Relaxed structures from a DFT study of gaseous Hf(NMe2)3(OEt); name: tris(dimethylamido)(ethoxo)hafnium

They can include metastable forms and fragments. An ion may have rearranged or come apart. Learned potentials proposed many of the starting structures.

The neutral form of Hf(NMe2)3(OEt) (8 C, 23 H, 1 Hf, 3 N and 1 O atoms, singlet), relaxed in ωB97X-D3(BJ):
36
pbc="F F F"
Hf -0.207 0.128 0.154
C 0.846 -2.168 -1.364
N 1.181 -1.317 -0.238
C 2.459 -1.632 0.358
H 0.782 -3.236 -1.075
H -0.142 -1.89 -1.781
H 1.58 -2.085 -2.19
H 2.661 -0.953 1.201
H 3.291 -1.531 -0.368
H 2.488 -2.67 0.746
C 0.051 1.295 3.11
N 0.494 1.209 1.737
C 1.596 2.101 1.434
H -0.285 2.318 3.374
H 0.857 1.022 3.821
H -0.793 0.608 3.281
H 2.495 1.874 2.041
H 1.892 2.007 0.372
H 1.336 3.165 1.604
C -3.16 0.001 0.712
N -1.949 -0.796 0.699
C -2.18 -2.185 1.033
H -2.938 1.048 0.435
H -3.635 0.021 1.713
H -3.915 -0.373 -0.008
H -1.235 -2.75 0.997
H -2.89 -2.667 0.331
H -2.601 -2.3 2.053
C 0.745 1.082 -3.464
C -0.254 1.881 -2.637
O -0.488 1.286 -1.394
H 1.703 0.987 -2.926
H 0.938 1.571 -4.433
H 0.363 0.068 -3.659
H 0.123 2.911 -2.485
H -1.21 1.97 -3.186

The cation of Hf(NMe2)3(OEt) (8 C, 23 H, 1 Hf, 3 N and 1 O atoms, charge +1, doublet), relaxed in ωB97X-D3(BJ):
36
pbc="F F F"
Hf 0.033 0.163 0.017
C 0.852 -2.186 -1.395
N 1.169 -1.491 -0.148
C 2.271 -2.105 0.573
H 0.529 -3.226 -1.211
H 0.022 -1.68 -1.929
H 1.712 -2.209 -2.087
H 2.506 -1.535 1.484
H 3.184 -2.138 -0.048
H 2.03 -3.143 0.868
C 0.821 0.595 2.752
N 0.491 1.359 1.554
C 0.617 2.798 1.717
H 0.16 0.86 3.596
H 1.867 0.75 3.069
H 0.695 -0.491 2.569
H 1.65 3.078 1.989
H 0.357 3.309 0.778
H -0.054 3.168 2.512
C -3.165 0.178 0.382
N -1.974 -0.571 0.698
C -2.172 -1.728 1.533
H -2.927 1.042 -0.252
H -3.648 0.521 1.315
H -3.89 -0.474 -0.139
H -1.229 -2.27 1.679
H -2.92 -2.402 1.076
H -2.578 -1.412 2.512
C 1.144 1.275 -3.502
C -0.237 1.554 -2.936
O -0.325 1.145 -1.578
H 1.916 1.812 -2.929
H 1.204 1.608 -4.549
H 1.372 0.197 -3.475
H -0.47 2.63 -2.984
H -1.013 1.02 -3.51
